Relaxed structures from a DFT study of SiH2OC(CH3)(CHC(CH3)(O)) adsorbed on Ni/Si-terminated NiSi(111)

They can include metastable forms and reference structures, such as a clean host or a free molecule. Learned potentials proposed many of the starting structures, and made any amorphous part.

A slab (C5H9Ni42O2Si49), relaxed in rev-vdW-DF2 with the first 51 atoms held:
107
Lattice="12.2077 0 0 -3.6401 9.4845 0 0 0 25" pbc="T T F"
Si 10.925 0.632 6
Si 5.643 3.794 6
Si 0.36 6.955 6
Ni 10.224 2.833 6.214
Ni 4.942 5.995 6.214
Ni -0.341 9.156 6.214
Si 5.426 0.475 6.349
Si 0.144 3.637 6.349
Si 7.069 6.798 6.349
Si 1.746 1.488 6.425
Si 8.671 4.65 6.425
Si 3.389 7.811 6.425
Ni 3.874 2.291 6.56
Ni -1.409 5.453 6.56
Ni 5.516 8.614 6.56
Si 8.455 1.331 6.774
Si 3.172 4.492 6.774
Si -2.11 7.654 6.774
Ni 6.365 2.25 7.511
Ni 1.083 5.412 7.511
Ni 8.008 8.573 7.511
Ni -0.119 1.743 7.78
Ni 6.806 4.905 7.78
Ni 1.523 8.066 7.78
Si 9.998 2.662 8.517
Si 4.716 5.824 8.517
Si -0.567 8.985 8.517
Ni 2.372 1.702 8.731
Ni 9.297 4.863 8.731
Ni 4.015 8.025 8.731
Si 6.102 0.357 8.942
Si 4.499 2.505 8.866
Si 0.82 3.518 8.942
Si -0.783 5.667 8.866
Si 7.745 6.68 8.942
Si 6.142 8.828 8.866
Ni 8.229 1.16 9.077
Ni 2.947 4.321 9.077
Ni -2.336 7.483 9.077
Si 0.603 0.2 9.291
Si 7.528 3.361 9.291
Si 2.246 6.522 9.291
Ni 10.721 1.119 10.028
Ni 5.438 4.28 10.028
Ni 0.156 7.441 10.028
Ni 4.236 0.612 10.296
Ni -1.046 3.773 10.296
Ni 5.879 6.934 10.296
Si 2.147 1.531 11.033
Si 9.072 4.692 11.033
Si 3.789 7.854 11.033
Ni 6.723 0.579 11.219
Ni 1.439 3.708 11.242
Ni 8.349 6.898 11.33
Si 8.858 1.321 11.411
Si 3.572 4.47 11.426
Si -0.098 5.535 11.415
Si -1.725 7.664 11.42
Si 5.155 2.366 11.505
Si 6.845 8.705 11.521
Ni 0.418 0.031 11.625
Ni 7.294 3.156 11.595
Ni 2.034 6.333 11.582
Si -0.363 2.232 11.765
Si 6.605 5.367 11.778
Si 1.382 8.552 11.751
Ni 9.721 3.115 12.533
Ni 4.511 6.262 12.495
Ni -0.76 9.41 12.541
Ni -1.956 5.736 12.788
Ni 3.243 2.543 12.899
Ni 4.936 8.918 12.859
Si 6.531 0.265 13.611
Si 1.218 3.402 13.613
Ni 0.487 5.601 13.635
Ni 5.668 2.446 13.764
Si 8.337 6.402 13.812
Ni 7.449 8.891 13.753
Si 1.181 0.733 13.904
Ni -0.647 1.974 13.939
Si 2.636 6.233 13.919
Si -0.908 7.452 13.947
Si 7.816 3.122 13.963
Ni 6.465 5.003 13.997
Ni 1.26 8.081 13.978
Si 9.463 1.203 14.06
Si 4.253 4.362 14.054
Si 5.871 7.212 14.101
Si -1.159 4.138 14.232
Si 4.093 0.817 14.318
O 8.704 7.707 14.928
C -2.096 7.952 15.406
C -1.947 9.468 15.63
C 3.102 0.556 16.02
H 2.306 2.58 16.24
Si 1.466 8.206 16.245
H 0.955 0.304 16.391
H -2.154 6.033 16.416
C -1.994 7.097 16.66
H 2.762 8.852 16.658
C 2.925 1.859 16.796
O 0.206 9.147 16.855
H 3.901 2.322 17.002
H 1.378 6.919 17.006
H -1.021 7.207 17.15
H -2.779 7.407 17.37
H 2.43 1.646 17.757

A slab (C5H9Ni42O2Si49), relaxed in rev-vdW-DF2 with the first 51 atoms held:
107
Lattice="12.2077 0 0 -3.6401 9.4845 0 0 0 25" pbc="T T F"
Si 10.925 0.632 6
Si 5.643 3.794 6
Si 0.36 6.955 6
Ni 10.224 2.833 6.214
Ni 4.942 5.995 6.214
Ni -0.341 9.156 6.214
Si 5.426 0.475 6.349
Si 0.144 3.637 6.349
Si 7.069 6.798 6.349
Si 1.746 1.488 6.425
Si 8.671 4.65 6.425
Si 3.389 7.811 6.425
Ni 3.874 2.291 6.56
Ni -1.409 5.453 6.56
Ni 5.516 8.614 6.56
Si 8.455 1.331 6.774
Si 3.172 4.492 6.774
Si -2.11 7.654 6.774
Ni 6.365 2.25 7.511
Ni 1.083 5.412 7.511
Ni 8.008 8.573 7.511
Ni -0.119 1.743 7.78
Ni 6.806 4.905 7.78
Ni 1.523 8.066 7.78
Si 9.998 2.662 8.517
Si 4.716 5.824 8.517
Si -0.567 8.985 8.517
Ni 2.372 1.702 8.731
Ni 9.297 4.863 8.731
Ni 4.015 8.025 8.731
Si 6.102 0.357 8.942
Si 4.499 2.505 8.866
Si 0.82 3.518 8.942
Si -0.783 5.667 8.866
Si 7.745 6.68 8.942
Si 6.142 8.828 8.866
Ni 8.229 1.16 9.077
Ni 2.947 4.321 9.077
Ni -2.336 7.483 9.077
Si 0.603 0.2 9.291
Si 7.528 3.361 9.291
Si 2.246 6.522 9.291
Ni 10.721 1.119 10.028
Ni 5.438 4.28 10.028
Ni 0.156 7.441 10.028
Ni 4.236 0.612 10.296
Ni -1.046 3.773 10.296
Ni 5.879 6.934 10.296
Si 2.147 1.531 11.033
Si 9.072 4.692 11.033
Si 3.789 7.854 11.033
Ni 6.726 0.574 11.248
Ni 1.445 3.711 11.255
Ni 8.332 6.888 11.291
Si 8.861 1.337 11.39
Si 3.597 4.493 11.441
Si -0.105 5.535 11.439
Si -1.734 7.63 11.412
Si 5.175 2.37 11.482
Si 6.826 8.714 11.453
Ni 0.4 0.001 11.614
Ni 7.303 3.163 11.601
Ni 2.057 6.313 11.571
Si 1.381 8.54 11.715
Si -0.338 2.227 11.773
Si 6.615 5.358 11.756
Ni 9.749 3.127 12.518
Ni -0.782 9.381 12.527
Ni 4.531 6.28 12.573
Ni -1.998 5.764 12.829
Ni 4.967 8.938 12.837
Ni 3.286 2.562 12.859
Si 1.26 3.356 13.637
Ni 0.51 5.595 13.646
Si 6.56 0.233 13.665
Ni 5.699 2.442 13.749
Ni 7.504 8.917 13.718
Ni 1.273 8.06 13.844
Si 1.074 0.474 13.94
Si 9.427 1.271 13.974
Ni -0.615 1.948 13.968
Si 7.838 3.172 13.969
Si 4.287 4.345 14.024
Ni 6.506 5.011 13.966
Si 2.63 6.226 13.969
Si -0.907 7.415 13.991
Si 8.419 6.581 14.1
Si 5.95 7.244 14.127
Si 4.122 0.808 14.21
Si -1.107 4.12 14.178
C 1.945 0.032 15.663
O 3.348 0.455 15.661
H 5.681 7.484 15.693
C -1.707 7.949 15.69
Si 7.086 8.736 15.84
C 9.187 7.125 15.91
H -1.93 5.268 16.272
H -0.979 7.66 16.474
C 9.488 5.882 16.738
O 8.194 7.854 16.681
H 1.678 1.818 16.816
H 0.27 0.747 16.913
C 1.366 0.765 16.869
H 8.587 5.261 16.852
H 6.294 9.467 16.872
H -2.361 6.18 17.737
H 1.751 0.327 17.804

A slab (C5H9Ni42O2Si49), relaxed in rev-vdW-DF2 with the first 51 atoms held:
107
Lattice="12.2077 0 0 -3.6401 9.4845 0 0 0 25" pbc="T T F"
Si 10.925 0.632 6
Si 5.643 3.794 6
Si 0.36 6.955 6
Ni 10.224 2.833 6.214
Ni 4.942 5.995 6.214
Ni -0.341 9.156 6.214
Si 5.426 0.475 6.349
Si 0.144 3.637 6.349
Si 7.069 6.798 6.349
Si 1.746 1.488 6.425
Si 8.671 4.65 6.425
Si 3.389 7.811 6.425
Ni 3.874 2.291 6.56
Ni -1.409 5.453 6.56
Ni 5.516 8.614 6.56
Si 8.455 1.331 6.774
Si 3.172 4.492 6.774
Si -2.11 7.654 6.774
Ni 6.365 2.25 7.511
Ni 1.083 5.412 7.511
Ni 8.008 8.573 7.511
Ni -0.119 1.743 7.78
Ni 6.806 4.905 7.78
Ni 1.523 8.066 7.78
Si 9.998 2.662 8.517
Si 4.716 5.824 8.517
Si -0.567 8.985 8.517
Ni 2.372 1.702 8.731
Ni 9.297 4.863 8.731
Ni 4.015 8.025 8.731
Si 6.102 0.357 8.942
Si 4.499 2.505 8.866
Si 0.82 3.518 8.942
Si -0.783 5.667 8.866
Si 7.745 6.68 8.942
Si 6.142 8.828 8.866
Ni 8.229 1.16 9.077
Ni 2.947 4.321 9.077
Ni -2.336 7.483 9.077
Si 0.603 0.2 9.291
Si 7.528 3.361 9.291
Si 2.246 6.522 9.291
Ni 10.721 1.119 10.028
Ni 5.438 4.28 10.028
Ni 0.156 7.441 10.028
Ni 4.236 0.612 10.296
Ni -1.046 3.773 10.296
Ni 5.879 6.934 10.296
Si 2.147 1.531 11.033
Si 9.072 4.692 11.033
Si 3.789 7.854 11.033
Ni 6.716 0.555 11.248
Ni 1.447 3.73 11.214
Ni 8.364 6.897 11.222
Si 8.855 1.344 11.414
Si 5.158 2.378 11.439
Si 3.57 4.533 11.401
Si -1.705 7.667 11.414
Si -0.101 5.524 11.515
Si 6.807 8.7 11.482
Ni 0.372 0.009 11.59
Ni 7.309 3.173 11.578
Ni 2.033 6.34 11.57
Si -0.297 2.235 11.788
Si 6.628 5.394 11.776
Si 1.285 8.552 11.786
Ni 9.797 3.135 12.527
Ni -0.836 9.47 12.55
Ni 4.419 6.259 12.688
Ni 3.305 2.65 12.849
Ni 4.902 8.923 12.844
Ni -1.992 5.785 12.863
Si 6.512 0.231 13.627
Ni 5.771 2.468 13.637
Si 1.288 3.482 13.611
Si 8.156 6.627 13.605
Ni 0.517 5.751 13.746
Ni 7.321 8.819 13.727
Si 7.908 3.139 13.91
Si 0.889 0.05 13.963
Si 9.515 1.221 14.007
Ni -0.503 1.879 13.974
Si 4.384 4.296 14.046
Ni 6.526 4.98 14.01
Si 2.623 6.788 14.028
Ni 0.998 8.296 13.975
Si -1.136 7.571 14.058
Si 4.146 0.991 14.229
Si -1.042 4.108 14.223
Si 5.728 7.238 14.306
O 3.641 4.358 15.652
C 3.411 6.717 15.982
C 4.907 7.14 16.098
C 3.041 5.359 16.234
Si 6.732 5.085 16.274
H 4.373 9.247 16.3
H 2.754 7.408 16.527
H 8.097 5.559 16.703
C 4.968 8.483 16.824
H 1.485 4.039 16.893
O 5.608 6.185 16.895
H 6.009 8.833 16.886
H 6.473 3.82 17.034
C 1.942 4.999 17.169
H 1.181 5.791 17.201
H 4.575 8.369 17.847
H 2.37 4.907 18.184

A slab (C5H9Ni42O2Si49), relaxed in rev-vdW-DF2 with the first 51 atoms held:
107
Lattice="12.2077 0 0 -3.6401 9.4845 0 0 0 25" pbc="T T F"
Si 10.925 0.632 6
Si 5.643 3.794 6
Si 0.36 6.955 6
Ni 10.224 2.833 6.214
Ni 4.942 5.995 6.214
Ni -0.341 9.156 6.214
Si 5.426 0.475 6.349
Si 0.144 3.637 6.349
Si 7.069 6.798 6.349
Si 1.746 1.488 6.425
Si 8.671 4.65 6.425
Si 3.389 7.811 6.425
Ni 3.874 2.291 6.56
Ni -1.409 5.453 6.56
Ni 5.516 8.614 6.56
Si 8.455 1.331 6.774
Si 3.172 4.492 6.774
Si -2.11 7.654 6.774
Ni 6.365 2.25 7.511
Ni 1.083 5.412 7.511
Ni 8.008 8.573 7.511
Ni -0.119 1.743 7.78
Ni 6.806 4.905 7.78
Ni 1.523 8.066 7.78
Si 9.998 2.662 8.517
Si 4.716 5.824 8.517
Si -0.567 8.985 8.517
Ni 2.372 1.702 8.731
Ni 9.297 4.863 8.731
Ni 4.015 8.025 8.731
Si 6.102 0.357 8.942
Si 4.499 2.505 8.866
Si 0.82 3.518 8.942
Si -0.783 5.667 8.866
Si 7.745 6.68 8.942
Si 6.142 8.828 8.866
Ni 8.229 1.16 9.077
Ni 2.947 4.321 9.077
Ni -2.336 7.483 9.077
Si 0.603 0.2 9.291
Si 7.528 3.361 9.291
Si 2.246 6.522 9.291
Ni 10.721 1.119 10.028
Ni 5.438 4.28 10.028
Ni 0.156 7.441 10.028
Ni 4.236 0.612 10.296
Ni -1.046 3.773 10.296
Ni 5.879 6.934 10.296
Si 2.147 1.531 11.033
Si 9.072 4.692 11.033
Si 3.789 7.854 11.033
Ni 6.694 0.577 11.211
Ni 1.428 3.711 11.266
Ni 8.348 6.893 11.288
Si 8.847 1.388 11.379
Si 3.573 4.486 11.419
Si -1.703 7.657 11.411
Si 6.789 8.718 11.407
Si 5.174 2.371 11.476
Ni 7.294 3.166 11.517
Si -0.1 5.538 11.463
Ni 2.042 6.347 11.624
Ni -3.287 9.475 11.558
Si 6.601 5.379 11.799
Si 1.361 8.548 11.826
Si -0.346 2.21 11.867
Ni 4.487 6.274 12.526
Ni -0.751 9.455 12.473
Ni 9.74 3.123 12.672
Ni 4.916 8.993 12.687
Ni 3.306 2.563 12.844
Ni -1.982 5.785 12.858
Si 1.277 3.375 13.642
Ni 5.771 2.555 13.721
Ni 0.477 5.651 13.693
Si 8.142 6.566 13.666
Ni 7.372 8.787 13.705
Si 7.801 3.488 13.792
Si -2.63 9.46 13.793
Si 6.769 0.402 13.972
Si 9.388 1.182 14.035
Si 4.243 4.318 14.044
Ni 6.331 5.182 14.016
Si 2.653 6.062 14.034
Si -0.98 7.553 14.05
Ni 1.231 8.164 14.038
Si 4.298 0.865 14.144
Ni -0.512 1.817 14.168
Si -1.072 4.12 14.234
Si 5.521 7.438 14.26
O 2.887 7.267 15.217
C 4.176 7.864 15.68
C 3.885 9.371 15.738
Si 11.288 0.145 15.791
H -0.393 1.737 15.796
C 8.735 0.831 15.916
H 7.422 2.515 16.367
H 6.779 0.058 16.54
O 9.838 0.204 16.618
C 8.358 2.064 16.726
H 9.154 2.825 16.698
H 8.611 9.061 16.776
H 4.56 6.133 16.931
C 4.451 7.224 17.034
H 5.373 7.636 17.464
H 3.617 7.429 17.725
H 8.212 1.76 17.776

A slab (C5H9Ni42O2Si49), relaxed in rev-vdW-DF2 with the first 51 atoms held:
107
Lattice="12.2077 0 0 -3.6401 9.4845 0 0 0 25" pbc="T T F"
Si 10.925 0.632 6
Si 5.643 3.794 6
Si 0.36 6.955 6
Ni 10.224 2.833 6.214
Ni 4.942 5.995 6.214
Ni -0.341 9.156 6.214
Si 5.426 0.475 6.349
Si 0.144 3.637 6.349
Si 7.069 6.798 6.349
Si 1.746 1.488 6.425
Si 8.671 4.65 6.425
Si 3.389 7.811 6.425
Ni 3.874 2.291 6.56
Ni -1.409 5.453 6.56
Ni 5.516 8.614 6.56
Si 8.455 1.331 6.774
Si 3.172 4.492 6.774
Si -2.11 7.654 6.774
Ni 6.365 2.25 7.511
Ni 1.083 5.412 7.511
Ni 8.008 8.573 7.511
Ni -0.119 1.743 7.78
Ni 6.806 4.905 7.78
Ni 1.523 8.066 7.78
Si 9.998 2.662 8.517
Si 4.716 5.824 8.517
Si -0.567 8.985 8.517
Ni 2.372 1.702 8.731
Ni 9.297 4.863 8.731
Ni 4.015 8.025 8.731
Si 6.102 0.357 8.942
Si 4.499 2.505 8.866
Si 0.82 3.518 8.942
Si -0.783 5.667 8.866
Si 7.745 6.68 8.942
Si 6.142 8.828 8.866
Ni 8.229 1.16 9.077
Ni 2.947 4.321 9.077
Ni -2.336 7.483 9.077
Si 0.603 0.2 9.291
Si 7.528 3.361 9.291
Si 2.246 6.522 9.291
Ni 10.721 1.119 10.028
Ni 5.438 4.28 10.028
Ni 0.156 7.441 10.028
Ni 4.236 0.612 10.296
Ni -1.046 3.773 10.296
Ni 5.879 6.934 10.296
Si 2.147 1.531 11.033
Si 9.072 4.692 11.033
Si 3.789 7.854 11.033
Ni 6.721 0.562 11.22
Ni 1.436 3.709 11.228
Ni 8.33 6.891 11.284
Si 8.854 1.376 11.401
Si 3.588 4.512 11.429
Si -1.716 7.65 11.399
Si 6.78 8.717 11.444
Si 5.164 2.359 11.508
Ni 7.289 3.159 11.529
Si -0.121 5.528 11.487
Ni 2.021 6.319 11.567
Ni -3.281 9.473 11.559
Si 6.586 5.373 11.789
Si 1.357 8.543 11.783
Si -0.338 2.217 11.855
Ni -0.738 9.45 12.462
Ni 4.473 6.328 12.592
Ni 9.713 3.108 12.704
Ni 4.93 8.992 12.816
Ni 3.28 2.612 12.868
Ni -2.031 5.796 12.857
Si 1.284 3.507 13.606
Si 6.587 0.296 13.7
Ni 5.714 2.553 13.745
Ni 0.422 5.716 13.716
Si 8.121 6.583 13.675
Ni 7.404 8.862 13.729
Si 1.032 0.038 13.774
Si 7.765 3.455 13.811
Si 2.551 6.397 13.909
Si 4.159 4.421 14.046
Ni 6.313 5.153 13.995
Si -1.054 7.587 14.032
Ni 1.141 8.207 13.974
Si 9.377 1.193 14.146
Ni -0.475 1.895 14.139
Si 4.195 0.906 14.245
Si -1.093 4.152 14.224
Si 5.696 7.414 14.305
H -0.204 1.865 15.73
Si 11.474 0.269 15.802
O 5.107 7.543 15.888
C 8.967 1.053 16.127
C 7.773 0.19 16.395
C 4.123 8.314 16.425
H 7.845 2.892 16.489
H 9.624 3.094 16.552
H 2.746 6.66 16.577
O 10.119 0.431 16.743
H -3.342 9.207 16.727
H 6.907 0.685 16.843
C 8.79 2.416 16.793
C 3.091 7.527 17.163
H 2.226 8.147 17.429
H 8.769 2.275 17.886
H 3.543 7.131 18.089
